Relaxed structures from a DFT study of a Si vacancy near the interface of SiO2 on 4H-SiC(11-20)

They can include metastable forms and reference structures, such as a clean host or a free molecule. Learned potentials proposed many of the starting structures, and made any amorphous part.

A periodic cell (C80H4O57Si105, charge -1, net moment 3 μB), relaxed in HSE06:
246
Lattice="10.6618 0 0 0 10.0772 0 0.455 0.5969 26.1351" pbc="T T T"
C 8.103 2.113 0.541
Si 2.798 0.148 0.635
C 2.824 2.073 0.594
C 6.412 9.518 0.615
Si 8.114 0.206 0.733
Si 4.571 5.185 0.74
C 4.548 7.073 0.66
Si 6.341 7.618 0.668
Si 1.022 2.634 0.785
Si 6.329 2.725 0.787
C 0.932 4.528 0.793
C 6.335 4.594 0.838
Si 9.918 5.35 0.811
C 10.047 7.219 0.75
C 1.076 9.511 0.758
Si 1.172 7.666 0.903
Si 5.449 0.143 2.169
Si 0.125 0.166 2.236
Si 3.698 2.663 2.197
Si 9.018 2.727 2.158
C 3.683 4.547 2.25
C 7.265 7.108 2.213
C 3.673 9.611 2.198
C 9.014 9.655 2.238
C 5.46 2.03 2.262
C 0.117 2.051 2.27
C 9.025 4.619 2.286
Si 1.911 5.157 2.304
Si 7.247 5.227 2.333
Si 3.721 7.707 2.257
Si 9.041 7.766 2.251
C 1.987 7.027 2.375
C 2.792 2.052 3.74
C 8.133 2.082 3.728
C 6.356 9.613 3.721
Si 2.802 0.162 3.754
Si 8.125 0.188 3.772
Si 1.014 2.677 3.804
Si 6.348 2.678 3.791
C 1.017 4.557 3.827
C 6.347 4.561 3.822
Si 4.582 5.194 3.795
Si 9.91 5.215 3.825
C 4.613 7.093 3.771
C 9.927 7.114 3.784
Si 1.038 7.716 3.827
Si 6.376 7.732 3.782
C 1.03 9.605 3.766
C 7.335 7.045 5.181
Si 5.467 0.149 5.288
Si 0.137 0.162 5.313
C 0.134 2.052 5.329
C 5.458 2.057 5.309
Si 3.688 2.677 5.293
Si 9.022 2.689 5.301
C 3.689 4.559 5.318
C 9.023 4.569 5.34
Si 1.923 5.203 5.346
C 1.922 7.097 5.341
Si 3.716 7.723 5.309
Si 9.022 7.733 5.332
C 3.689 9.609 5.288
C 9.022 9.622 5.301
Si 7.241 5.213 5.352
Si 2.806 0.159 6.836
C 2.799 2.054 6.834
C 8.139 2.062 6.838
C 4.434 7.037 6.842
C 6.353 9.76 6.827
Si 8.127 10.23 6.84
Si 1.025 2.682 6.864
Si 6.351 2.665 6.856
C 1.029 4.571 6.875
C 6.355 4.564 6.871
Si 4.588 5.202 6.857
Si 9.914 5.205 6.864
C 9.928 7.1 6.854
Si 1.04 7.719 6.871
C 1.027 9.609 6.85
C 5.455 2.058 8.402
C 10.795 2.057 8.405
Si 3.685 2.678 8.376
Si 9.019 2.683 8.379
C 3.692 4.559 8.395
C 9.029 4.564 8.391
Si 1.925 5.206 8.403
Si 7.248 5.204 8.391
C 1.92 7.101 8.411
Si 3.71 7.723 8.375
Si 9.026 7.727 8.374
C 3.685 9.609 8.38
C 9.023 9.614 8.378
Si 5.464 10.225 8.368
Si 10.794 10.242 8.387
C 7.336 7.038 8.517
C 2.786 2.05 9.905
C 8.119 2.058 9.919
Si 1.015 2.685 9.945
Si 6.341 2.68 9.932
C 1.031 4.572 9.942
C 6.359 4.562 9.936
Si 4.589 5.197 9.918
Si 9.917 5.209 9.912
C 4.591 7.09 9.905
C 9.935 7.102 9.923
Si 1.035 7.726 9.932
Si 6.361 7.727 9.898
C 1.016 9.617 9.932
C 6.345 9.613 9.918
Si 2.793 10.236 9.911
Si 8.122 10.239 9.905
Si 3.668 2.675 11.427
C 9.033 4.576 11.449
Si 3.707 7.707 11.424
Si 9.047 7.729 11.446
C 9.006 9.618 11.447
Si 5.443 10.246 11.445
C 5.442 2.059 11.481
C 10.77 2.077 11.508
Si 9 2.688 11.45
C 3.697 4.558 11.459
Si 1.931 5.206 11.469
Si 7.255 5.208 11.452
C 1.934 7.1 11.463
C 7.277 7.103 11.451
C 3.679 9.598 11.453
Si 10.78 10.254 11.464
C 2.731 2.031 12.908
C 4.651 7.032 12.899
Si 6.384 7.737 12.949
C 8.081 2.044 12.987
Si 6.327 2.684 13.027
C 1.08 4.619 13.045
C 6.378 4.567 13.015
Si 4.599 5.156 12.995
Si 9.949 5.229 12.956
C 9.954 7.111 12.996
Si 1.073 7.741 13.002
C 0.998 9.617 13.003
C 6.303 9.627 12.984
Si 2.765 10.228 12.979
Si 8.082 10.223 12.972
Si 1.014 2.721 13.052
Si 3.567 2.593 14.423
Si 8.974 2.731 14.428
Si 3.859 7.682 14.389
C 9.034 4.611 14.468
Si 7.282 5.301 14.486
C 2.076 7.207 14.528
C 7.26 7.161 14.501
Si 9.02 7.7 14.512
C 3.713 9.524 14.479
C 8.986 9.556 14.456
Si 10.694 10.217 14.496
C 5.354 2.042 14.558
C 10.718 2.038 14.584
C 3.722 4.496 14.581
Si 1.991 5.326 14.585
Si 5.443 10.222 14.564
H 8.492 9.933 15.358
H 2.878 2.086 15.627
O 4.756 7.273 15.731
O 0.961 5.062 15.816
O 9.699 6.924 15.841
O 3.054 9.483 15.787
O 6.196 9.472 15.824
O 5.475 2.692 15.855
O 6.429 5.01 15.851
Si 10.016 5.318 15.894
Si 1.782 8.413 15.944
O 0.557 9.468 15.851
O 8.455 2.345 15.956
O 0.333 2.436 15.973
Si 4.988 4.278 15.972
Si 6.292 7.827 15.961
Si 9.687 2.818 16.923
O 9.606 4.434 17.203
O 1.661 7.631 17.345
O 4.361 4.595 17.416
O 6.928 7.506 17.426
O 9.687 2.091 18.332
Si 1.714 7.809 18.941
Si 7.15 8.129 18.913
Si 4.544 4.284 18.978
O 8.59 8.882 18.986
O 3.285 8.059 19.233
O 5.842 9.056 19.156
O 3.99 2.825 19.299
O 0.608 8.924 19.346
O 6.103 4.331 19.368
O 3.716 10.45 19.625
O 1.386 6.487 19.825
Si 9.319 2.136 19.898
O 3.728 5.336 19.864
Si 4.394 9.035 19.865
Si 9.82 9.224 20.003
O 7.771 2.483 20.138
O 7.187 7.082 20.134
Si 3.306 1.756 20.262
O 1.716 1.998 20.273
O 9.678 0.681 20.446
Si 6.871 3.71 20.65
O 10.175 3.218 20.728
Si 2.459 5.72 20.777
Si 0.992 2.995 21.317
O 7.729 4.883 21.33
O 1.747 4.417 21.389
O 9.73 8.439 21.401
O 4.58 8.665 21.423
Si 7.169 6.369 21.584
O 3.736 1.788 21.813
O 5.816 3.245 21.755
O 3.017 6.622 22.003
O 5.653 6.384 22.157
Si 4.399 7.381 22.39
Si 5.012 2.218 22.685
O 8.109 7.027 22.715
O 1.013 2.33 22.798
Si 8.99 8.373 22.829
O 5.92 0.944 23.008
O 7.995 9.595 23.144
O 4.384 7.891 23.913
Si 7.207 0.676 23.951
O 8.094 2.033 23.956
O 4.534 2.916 24.043
O 10.129 8.288 23.978
O 10.044 3.777 24.074
Si 0.862 3.145 24.186
O 2.23 4.025 24.359
O 7.6 4.56 24.462
Si 8.653 3.308 24.786
Si 3.641 3.665 25.146
Si 3.953 8.344 25.395
Si 10.297 8.975 25.428
O 6.485 10.478 25.398
Si 7.768 5.787 25.539
O 7.441 7.403 25.469
O 3.867 9.981 25.493
O 9.141 10.107 25.541
O 0.768 2.453 25.646
O 4.322 5.089 25.551
O 0.958 9.954 25.552
H 6.018 2.894 25.749
O 9.376 5.64 25.709
O 2.464 7.743 25.712
H 1.911 5.526 26.059

A periodic cell (C80H4O57Si105, charge -1, net moment 1 μB), relaxed in HSE06:
246
Lattice="10.6618 0 0 0 10.0772 0 0.455 0.5969 26.1351" pbc="T T T"
C 8.104 2.117 0.541
Si 2.799 0.152 0.635
C 2.824 2.077 0.594
C 6.413 9.523 0.615
Si 8.115 0.21 0.733
Si 4.572 5.189 0.74
C 4.548 7.077 0.66
Si 6.342 7.623 0.667
Si 1.022 2.638 0.786
Si 6.33 2.729 0.787
C 0.932 4.532 0.793
C 6.336 4.598 0.838
Si 9.919 5.354 0.811
C 10.048 7.223 0.75
C 1.077 9.515 0.758
Si 1.173 7.67 0.903
Si 5.45 0.147 2.17
Si 0.126 0.17 2.236
Si 3.699 2.667 2.197
Si 9.019 2.731 2.158
C 7.265 7.113 2.211
Si 9.041 7.77 2.25
C 3.675 9.615 2.198
C 9.015 9.659 2.237
C 5.461 2.035 2.262
C 0.118 2.055 2.27
C 3.684 4.551 2.25
C 9.025 4.623 2.286
Si 1.912 5.161 2.304
Si 7.248 5.233 2.333
Si 3.722 7.711 2.257
C 1.987 7.031 2.375
C 2.793 2.056 3.74
C 8.134 2.086 3.728
C 6.356 9.619 3.72
Si 2.803 0.165 3.755
Si 8.125 0.192 3.771
Si 1.015 2.68 3.803
Si 6.348 2.682 3.792
C 1.018 4.561 3.827
C 6.348 4.566 3.823
Si 4.583 5.199 3.795
Si 9.91 5.218 3.825
C 4.614 7.097 3.771
C 9.927 7.118 3.784
Si 1.038 7.72 3.827
Si 6.377 7.738 3.782
C 1.031 9.609 3.765
C 7.333 7.052 5.182
Si 5.474 0.148 5.298
Si 0.136 0.164 5.312
C 0.135 2.055 5.329
C 5.459 2.062 5.308
Si 3.691 2.68 5.292
Si 9.022 2.69 5.302
C 3.691 4.563 5.319
C 9.023 4.572 5.34
Si 1.924 5.206 5.345
C 1.922 7.099 5.34
Si 3.718 7.729 5.309
Si 9.02 7.739 5.33
C 3.69 9.614 5.287
C 9.023 9.626 5.3
Si 7.241 5.219 5.351
Si 2.807 0.16 6.834
C 2.801 2.055 6.834
C 8.141 2.061 6.839
C 4.434 7.041 6.841
C 1.028 9.61 6.849
C 6.352 9.728 6.821
Si 8.111 10.223 6.835
Si 1.027 2.682 6.864
Si 6.353 2.662 6.856
C 1.031 4.572 6.875
C 6.359 4.569 6.874
Si 4.589 5.206 6.856
Si 9.915 5.204 6.864
C 9.928 7.1 6.854
Si 1.042 7.72 6.869
C 5.457 2.055 8.403
C 10.798 2.055 8.406
Si 3.689 2.676 8.376
Si 9.023 2.675 8.377
C 3.695 4.559 8.395
C 9.036 4.556 8.394
Si 1.928 5.205 8.403
Si 7.256 5.178 8.402
C 1.921 7.1 8.411
Si 3.711 7.726 8.372
Si 9.047 7.731 8.379
C 3.686 9.61 8.379
C 9.022 9.613 8.377
Si 5.471 10.217 8.351
Si 10.796 10.241 8.385
C 7.368 7.011 8.571
C 2.789 2.049 9.905
C 8.122 2.054 9.921
Si 1.019 2.682 9.945
Si 6.342 2.671 9.934
C 1.035 4.569 9.944
C 6.361 4.553 9.943
Si 4.591 5.193 9.919
Si 9.922 5.203 9.915
C 4.594 7.088 9.904
C 9.941 7.098 9.928
Si 1.041 7.725 9.934
Si 6.357 7.729 9.918
C 1.018 9.616 9.932
C 6.347 9.611 9.916
Si 2.796 10.236 9.909
Si 8.123 10.235 9.905
Si 3.67 2.672 11.428
Si 3.709 7.705 11.424
C 9.008 9.614 11.448
Si 5.444 10.243 11.444
C 5.444 2.055 11.483
C 10.772 2.074 11.509
Si 9.002 2.684 11.451
C 3.7 4.555 11.461
C 9.037 4.573 11.452
Si 1.935 5.203 11.471
Si 7.258 5.201 11.457
C 1.937 7.097 11.464
C 7.281 7.098 11.458
Si 9.052 7.727 11.45
C 3.68 9.595 11.453
Si 10.783 10.252 11.464
C 2.733 2.028 12.909
C 4.654 7.029 12.9
C 8.084 2.041 12.989
Si 6.329 2.68 13.029
C 1.083 4.616 13.046
C 6.381 4.563 13.018
Si 4.601 5.152 12.996
Si 9.952 5.226 12.958
C 9.958 7.107 12.999
Si 1.076 7.738 13.004
Si 6.386 7.735 12.954
C 1 9.615 13.003
C 6.305 9.624 12.984
Si 2.767 10.225 12.979
Si 8.085 10.22 12.973
Si 1.016 2.718 13.053
Si 3.569 2.59 14.424
Si 8.977 2.727 14.43
Si 3.861 7.679 14.39
C 9.037 4.608 14.47
Si 7.285 5.298 14.489
C 2.079 7.205 14.529
C 7.263 7.158 14.504
Si 9.023 7.697 14.515
C 3.715 9.521 14.479
C 8.988 9.553 14.457
Si 10.696 10.214 14.497
C 5.356 2.039 14.559
C 10.721 2.035 14.585
C 3.725 4.494 14.582
Si 1.994 5.323 14.586
Si 5.445 10.219 14.565
H 8.494 9.931 15.359
H 2.881 2.084 15.628
O 4.759 7.27 15.732
O 0.963 5.059 15.818
O 9.702 6.921 15.843
O 3.056 9.48 15.787
O 6.198 9.469 15.825
O 5.477 2.689 15.856
O 6.431 5.006 15.854
Si 10.019 5.314 15.896
Si 1.784 8.411 15.946
O 0.56 9.465 15.851
O 8.457 2.342 15.957
O 0.336 2.433 15.975
Si 4.99 4.275 15.974
Si 6.294 7.825 15.963
Si 9.689 2.815 16.925
O 9.608 4.431 17.205
O 1.663 7.63 17.346
O 4.361 4.592 17.417
O 6.93 7.505 17.429
O 9.689 2.088 18.333
Si 1.714 7.81 18.943
Si 7.151 8.131 18.915
Si 4.545 4.286 18.98
O 8.59 8.885 18.986
O 3.285 8.061 19.236
O 5.842 9.057 19.155
O 3.992 2.827 19.303
O 0.607 8.926 19.345
O 6.104 4.336 19.368
O 3.718 10.452 19.624
O 1.385 6.488 19.827
Si 9.319 2.137 19.899
O 3.728 5.339 19.863
Si 4.395 9.037 19.866
Si 9.82 9.226 20.005
O 7.772 2.486 20.137
O 7.188 7.085 20.137
Si 3.307 1.757 20.264
O 1.717 1.999 20.275
O 9.676 0.682 20.449
O 10.177 3.22 20.728
Si 6.871 3.713 20.65
Si 2.459 5.722 20.778
Si 0.993 2.997 21.319
O 7.729 4.885 21.332
O 1.748 4.419 21.389
O 9.73 8.438 21.401
O 4.581 8.668 21.424
Si 7.17 6.371 21.587
O 3.737 1.786 21.815
O 5.815 3.248 21.753
O 3.018 6.625 22.003
O 5.653 6.386 22.158
Si 4.399 7.384 22.391
Si 5.014 2.221 22.686
O 8.11 7.03 22.717
O 1.013 2.332 22.799
Si 8.991 8.375 22.83
O 5.923 0.948 23.007
O 7.997 9.599 23.142
O 4.385 7.894 23.914
Si 7.21 0.68 23.951
O 8.097 2.038 23.955
O 4.535 2.92 24.043
O 10.131 8.291 23.978
O 10.046 3.782 24.074
Si 0.863 3.149 24.187
O 2.231 4.028 24.358
O 7.601 4.564 24.462
Si 8.654 3.312 24.786
Si 3.642 3.669 25.146
Si 3.954 8.348 25.395
Si 10.298 8.98 25.428
O 6.486 10.483 25.397
Si 7.768 5.791 25.539
O 7.44 7.407 25.467
O 3.868 9.985 25.492
O 9.141 10.111 25.54
O 0.769 2.457 25.646
O 4.323 5.093 25.55
O 0.958 9.959 25.552
H 6.02 2.897 25.748
O 9.376 5.645 25.709
O 2.465 7.747 25.712
H 1.912 5.53 26.059

A periodic cell (C80H4O57Si105, charge -2, net moment 2 μB), relaxed in HSE06:
246
Lattice="10.6618 0 0 0 10.0772 0 0.455 0.5969 26.1351" pbc="T T T"
C 8.103 2.113 0.539
Si 2.799 0.146 0.64
C 2.822 2.071 0.594
C 6.41 9.52 0.607
Si 8.114 0.204 0.735
Si 4.572 5.185 0.742
C 4.549 7.072 0.653
C 10.05 7.218 0.747
Si 6.345 7.617 0.653
Si 1.02 2.634 0.793
Si 6.328 2.726 0.791
C 0.929 4.527 0.793
C 6.334 4.593 0.836
Si 9.914 5.35 0.817
C 1.077 9.51 0.759
Si 1.173 7.664 0.906
Si 5.452 0.138 2.171
Si 0.125 0.163 2.241
Si 3.7 2.662 2.201
Si 9.017 2.73 2.165
C 3.681 4.544 2.248
C 7.263 7.111 2.177
C 3.675 9.608 2.196
C 9.015 9.653 2.234
C 0.116 2.049 2.272
C 5.46 2.026 2.26
C 9.022 4.619 2.287
Si 1.911 5.157 2.308
Si 7.244 5.237 2.34
Si 3.727 7.702 2.258
Si 9.038 7.76 2.254
C 1.993 7.026 2.37
C 2.792 2.049 3.74
C 8.132 2.081 3.727
C 6.359 9.607 3.713
Si 2.803 0.158 3.756
Si 8.124 0.184 3.775
Si 1.013 2.676 3.809
Si 6.349 2.682 3.793
C 1.015 4.555 3.827
C 6.342 4.557 3.819
Si 4.585 5.192 3.797
Si 9.904 5.222 3.832
C 4.618 7.089 3.763
C 9.94 7.117 3.778
Si 1.038 7.711 3.826
Si 6.403 7.708 3.794
C 1.033 9.603 3.765
C 7.319 7.05 5.168
Si 5.47 0.146 5.276
Si 0.131 0.154 5.314
C 0.133 2.047 5.33
C 5.46 2.054 5.309
Si 3.691 2.674 5.295
Si 9.02 2.694 5.304
C 3.688 4.555 5.318
C 9.02 4.567 5.341
Si 1.922 5.2 5.348
Si 7.238 5.26 5.344
C 1.923 7.094 5.341
Si 3.719 7.716 5.3
Si 8.978 7.708 5.323
C 3.692 9.604 5.288
C 9.021 9.615 5.298
C 2.8 2.048 6.835
C 8.14 2.061 6.839
C 4.405 7.022 6.845
C 6.353 9.794 6.829
Si 2.806 10.229 6.838
Si 8.138 10.227 6.84
Si 1.023 2.679 6.866
Si 6.356 2.679 6.857
C 1.028 4.568 6.876
C 6.361 4.564 6.871
Si 4.598 5.19 6.858
Si 9.905 5.207 6.865
C 9.917 7.098 6.854
Si 1.024 7.711 6.872
C 1.027 9.604 6.852
C 5.456 2.056 8.405
C 10.793 2.053 8.408
Si 3.687 2.675 8.377
Si 9.017 2.689 8.379
C 3.691 4.554 8.398
C 9.025 4.563 8.392
Si 1.924 5.203 8.403
Si 7.245 5.254 8.396
C 1.918 7.098 8.414
Si 3.711 7.715 8.388
Si 8.978 7.703 8.381
C 3.688 9.603 8.383
C 9.022 9.607 8.382
Si 5.467 10.224 8.383
Si 10.789 10.234 8.388
C 7.314 7.048 8.517
C 2.786 2.047 9.908
C 8.119 2.057 9.922
Si 1.014 2.684 9.943
Si 6.342 2.685 9.933
C 1.028 4.57 9.946
C 6.355 4.559 9.941
Si 4.593 5.196 9.919
Si 9.911 5.216 9.907
C 4.595 7.086 9.916
C 9.945 7.105 9.93
Si 1.033 7.721 9.936
Si 6.39 7.703 9.885
C 1.018 9.615 9.935
C 6.348 9.607 9.928
Si 2.793 10.233 9.912
Si 8.12 10.235 9.903
Si 3.669 2.673 11.427
Si 8.998 2.69 11.447
Si 7.252 5.216 11.449
Si 3.713 7.703 11.425
Si 9.043 7.724 11.443
Si 5.447 10.241 11.446
C 5.441 2.056 11.486
C 10.768 2.075 11.511
C 3.694 4.555 11.464
C 9.031 4.577 11.452
Si 1.931 5.205 11.468
C 1.939 7.098 11.471
C 7.274 7.107 11.482
C 3.68 9.595 11.458
C 9.006 9.617 11.45
Si 10.778 10.252 11.462
C 2.729 2.028 12.911
C 4.652 7.03 12.91
C 8.08 2.043 12.99
Si 6.325 2.684 13.027
C 1.077 4.618 13.048
C 6.377 4.566 13.021
Si 4.599 5.155 12.993
Si 9.945 5.23 12.953
C 9.955 7.11 13.004
Si 1.072 7.739 13.001
Si 6.386 7.736 12.96
C 0.998 9.616 13.007
C 6.303 9.627 12.993
Si 2.766 10.225 12.978
Si 8.082 10.221 12.97
Si 1.012 2.72 13.05
Si 3.565 2.592 14.422
Si 8.972 2.731 14.426
Si 3.858 7.68 14.392
C 9.033 4.611 14.472
Si 7.279 5.302 14.488
C 2.075 7.207 14.533
C 7.259 7.162 14.519
Si 9.02 7.699 14.515
C 3.713 9.523 14.483
C 8.985 9.556 14.459
Si 10.692 10.215 14.495
C 5.352 2.041 14.562
C 10.716 2.037 14.585
C 3.72 4.495 14.583
Si 1.988 5.325 14.583
Si 5.443 10.222 14.566
H 8.49 9.934 15.359
H 2.879 2.088 15.629
O 4.752 7.275 15.743
O 0.96 5.062 15.82
O 9.699 6.925 15.849
O 3.05 9.485 15.791
O 6.191 9.474 15.835
O 5.471 2.691 15.861
O 6.427 5.008 15.858
Si 10.016 5.319 15.892
Si 1.779 8.414 15.941
O 0.555 9.469 15.856
O 8.453 2.347 15.959
O 0.332 2.434 15.978
Si 4.986 4.278 15.968
Si 6.289 7.829 15.965
Si 9.685 2.821 16.921
O 9.608 4.436 17.207
O 1.659 7.635 17.346
O 4.359 4.596 17.416
O 6.922 7.511 17.437
O 9.68 2.095 18.333
Si 1.716 7.815 18.939
Si 7.15 8.136 18.916
Si 4.544 4.288 18.974
O 8.59 8.89 18.992
O 3.286 8.068 19.233
O 5.846 9.067 19.167
O 3.981 2.834 19.305
O 0.61 8.93 19.348
O 6.103 4.329 19.366
O 3.72 10.457 19.626
O 1.39 6.493 19.826
Si 9.318 2.142 19.898
O 3.734 5.346 19.861
Si 4.395 9.042 19.868
Si 9.823 9.23 20.007
O 7.771 2.485 20.146
O 7.187 7.087 20.135
Si 3.305 1.76 20.267
O 1.714 1.996 20.279
O 9.681 0.688 20.448
O 10.177 3.225 20.725
Si 6.868 3.714 20.652
Si 2.463 5.724 20.775
Si 0.992 2.998 21.32
O 7.727 4.888 21.327
O 1.752 4.418 21.38
O 9.737 8.444 21.402
O 4.575 8.67 21.425
Si 7.171 6.375 21.585
O 3.738 1.79 21.815
O 5.808 3.256 21.754
O 3.019 6.624 22.002
O 5.654 6.391 22.156
Si 4.399 7.386 22.395
Si 5.015 2.223 22.69
O 8.117 7.032 22.707
O 1.012 2.335 22.798
Si 8.994 8.379 22.833
O 5.931 0.953 22.998
O 7.996 9.601 23.133
O 8.104 2.04 23.947
O 4.381 7.896 23.913
Si 7.216 0.684 23.951
O 4.533 2.917 24.045
O 10.133 8.295 23.976
O 10.047 3.782 24.073
Si 0.863 3.15 24.192
O 2.234 4.024 24.353
O 7.603 4.561 24.456
Si 8.655 3.312 24.793
Si 3.641 3.664 25.154
O 7.426 7.399 25.437
Si 3.952 8.345 25.401
Si 10.298 8.976 25.434
O 6.486 10.489 25.389
O 4.322 5.089 25.547
Si 7.763 5.788 25.54
O 3.867 9.983 25.491
O 9.137 10.107 25.534
O 0.769 2.456 25.646
O 0.954 9.96 25.553
H 6.022 2.895 25.748
O 9.372 5.643 25.709
O 2.46 7.747 25.705
H 1.909 5.526 26.06

A periodic cell (C80H4O57Si105, charge -3, net moment 1 μB), relaxed in HSE06:
246
Lattice="10.6618 0 0 0 10.0772 0 0.455 0.5969 26.1351" pbc="T T T"
C 8.105 2.114 0.539
Si 2.803 0.145 0.647
C 2.823 2.072 0.594
C 6.412 9.52 0.612
Si 8.115 0.203 0.741
Si 4.576 5.186 0.749
C 4.553 7.073 0.653
C 10.053 7.219 0.747
Si 6.35 7.619 0.655
Si 1.021 2.635 0.801
Si 6.329 2.727 0.795
C 0.93 4.528 0.795
C 6.338 4.595 0.839
Si 9.915 5.35 0.825
C 1.08 9.511 0.762
Si 1.176 7.665 0.911
Si 5.457 0.135 2.187
Si 0.126 0.163 2.248
Si 3.704 2.662 2.207
Si 9.016 2.73 2.176
C 3.684 4.545 2.248
C 7.266 7.114 2.173
C 3.678 9.609 2.199
C 9.018 9.653 2.234
C 0.117 2.049 2.273
C 5.461 2.023 2.256
C 9.024 4.62 2.29
Si 1.914 5.157 2.315
Si 3.733 7.704 2.265
Si 9.04 7.761 2.262
Si 7.247 5.243 2.351
C 2 7.026 2.37
C 2.792 2.05 3.738
C 8.132 2.078 3.729
C 6.359 9.605 3.723
Si 2.807 0.159 3.767
Si 8.12 0.179 3.785
Si 1.016 2.675 3.814
Si 6.345 2.68 3.798
C 1.018 4.556 3.828
C 6.343 4.551 3.815
Si 4.591 5.193 3.804
Si 9.905 5.225 3.839
C 4.622 7.089 3.766
C 9.951 7.118 3.775
Si 1.044 7.713 3.829
Si 6.411 7.708 3.81
C 1.035 9.604 3.767
C 7.343 7.014 5.143
Si 0.121 0.149 5.32
Si 5.492 0.145 5.331
C 0.138 2.042 5.33
C 5.452 2.061 5.294
Si 3.698 2.676 5.293
Si 9.023 2.688 5.314
C 3.688 4.557 5.318
C 9.03 4.557 5.342
Si 7.248 5.247 5.344
C 1.927 7.096 5.341
Si 3.726 7.726 5.304
Si 8.975 7.702 5.325
C 3.693 9.609 5.289
C 9.015 9.61 5.301
Si 1.927 5.202 5.351
C 2.803 2.05 6.835
C 8.151 2.056 6.839
C 4.401 7.015 6.844
C 6.338 9.746 6.829
Si 2.808 10.228 6.837
Si 8.071 10.208 6.839
Si 6.355 2.649 6.856
Si 1.028 2.676 6.866
C 6.368 4.547 6.87
C 1.032 4.566 6.876
Si 4.611 5.184 6.858
Si 9.908 5.202 6.865
C 9.922 7.092 6.854
Si 1.025 7.712 6.871
C 1.026 9.603 6.851
Si 5.491 10.218 8.328
C 10.797 2.048 8.407
C 5.449 2.061 8.418
Si 3.695 2.676 8.377
Si 9.019 2.682 8.367
C 3.692 4.556 8.397
C 9.035 4.552 8.391
Si 1.929 5.205 8.4
Si 7.255 5.241 8.396
C 1.923 7.099 8.413
Si 3.717 7.725 8.382
Si 8.974 7.696 8.377
C 3.689 9.607 8.38
C 9.015 9.602 8.377
Si 10.779 10.228 8.381
C 7.337 7.013 8.537
C 2.786 2.048 9.909
C 8.119 2.054 9.919
Si 1.017 2.683 9.937
Si 6.339 2.683 9.925
C 1.031 4.569 9.944
C 6.357 4.553 9.944
Si 4.599 5.195 9.911
Si 9.912 5.217 9.899
C 4.601 7.086 9.911
C 9.956 7.104 9.931
Si 1.038 7.722 9.931
Si 6.399 7.701 9.867
C 1.02 9.616 9.933
C 6.349 9.605 9.918
Si 2.797 10.233 9.9
Si 8.117 10.23 9.89
Si 3.673 2.672 11.42
Si 8.997 2.689 11.437
C 9.033 4.576 11.449
Si 7.256 5.22 11.438
Si 3.719 7.703 11.416
Si 9.046 7.724 11.434
C 9.009 9.616 11.448
Si 5.452 10.237 11.428
C 5.442 2.052 11.488
C 10.768 2.075 11.51
C 3.698 4.554 11.462
Si 1.935 5.205 11.461
C 1.946 7.098 11.47
C 7.277 7.108 11.484
C 3.683 9.594 11.453
Si 10.779 10.251 11.453
C 2.73 2.028 12.909
Si 9.947 5.23 12.944
C 4.657 7.03 12.908
C 8.081 2.042 12.988
Si 1.014 2.719 13.042
Si 6.327 2.683 13.02
C 1.08 4.617 13.046
C 6.381 4.566 13.02
Si 4.603 5.155 12.984
C 9.959 7.11 13.002
Si 1.076 7.739 12.992
Si 6.391 7.738 12.954
C 1.002 9.616 13.004
C 6.305 9.627 12.989
Si 2.769 10.225 12.968
Si 8.084 10.22 12.961
Si 3.567 2.592 14.415
Si 8.973 2.73 14.418
Si 3.862 7.681 14.385
C 9.035 4.611 14.469
Si 7.28 5.303 14.482
C 2.078 7.207 14.53
C 7.262 7.163 14.519
Si 9.023 7.7 14.507
C 3.716 9.523 14.477
C 8.987 9.556 14.455
Si 10.695 10.215 14.486
C 5.353 2.042 14.558
C 10.717 2.037 14.581
C 3.722 4.496 14.58
Si 1.99 5.325 14.575
Si 5.446 10.223 14.555
H 8.492 9.935 15.355
H 2.885 2.093 15.628
O 4.754 7.279 15.743
O 0.964 5.065 15.818
O 9.701 6.926 15.849
O 3.052 9.488 15.788
O 6.191 9.478 15.833
O 5.476 2.692 15.86
O 6.43 5.01 15.858
Si 10.019 5.321 15.883
Si 1.782 8.417 15.93
O 0.557 9.472 15.853
O 8.456 2.349 15.957
O 0.336 2.434 15.976
Si 4.989 4.278 15.958
Si 6.291 7.833 15.957
Si 9.689 2.825 16.913
O 9.614 4.44 17.204
O 1.664 7.643 17.343
O 4.363 4.594 17.412
O 6.919 7.519 17.437
O 9.684 2.104 18.33
Si 1.719 7.82 18.933
Si 7.151 8.143 18.913
Si 4.55 4.289 18.968
O 8.592 8.896 18.994
O 3.291 8.068 19.235
O 5.849 9.078 19.171
O 3.995 2.833 19.307
O 0.614 8.934 19.349
O 6.108 4.334 19.364
O 3.712 10.458 19.624
O 1.394 6.497 19.82
Si 9.324 2.15 19.894
O 3.736 5.344 19.857
Si 4.396 9.047 19.868
Si 9.826 9.236 20.008
O 7.776 2.493 20.147
O 7.186 7.092 20.131
Si 3.311 1.764 20.269
O 1.722 2.008 20.28
O 9.687 0.696 20.443
O 10.183 3.231 20.723
Si 6.87 3.72 20.653
Si 2.468 5.73 20.77
Si 0.996 3.006 21.324
O 7.728 4.896 21.325
O 1.753 4.428 21.378
O 9.742 8.454 21.404
O 4.576 8.678 21.426
Si 7.172 6.383 21.584
O 3.748 1.786 21.815
O 5.808 3.261 21.75
O 3.023 6.632 21.994
O 5.655 6.4 22.152
Si 4.4 7.395 22.399
Si 5.021 2.227 22.695
O 8.122 7.041 22.699
O 1.017 2.342 22.799
Si 8.998 8.388 22.837
O 5.943 0.963 22.998
O 7.999 9.61 23.128
O 8.112 2.048 23.944
O 4.379 7.903 23.913
Si 7.225 0.692 23.96
O 4.531 2.925 24.041
O 10.137 8.302 23.977
O 10.051 3.786 24.069
Si 0.867 3.157 24.198
O 2.239 4.029 24.349
O 7.611 4.568 24.455
Si 8.66 3.318 24.802
Si 3.643 3.667 25.163
O 7.427 7.4 25.43
Si 3.955 8.348 25.41
Si 10.298 8.98 25.443
O 6.489 10.497 25.39
O 4.326 5.093 25.547
Si 7.765 5.79 25.548
O 3.869 9.986 25.491
O 9.133 10.109 25.53
O 0.772 2.461 25.647
O 0.952 9.966 25.555
H 6.029 2.907 25.743
O 9.376 5.643 25.711
O 2.461 7.752 25.703
H 1.911 5.528 26.064
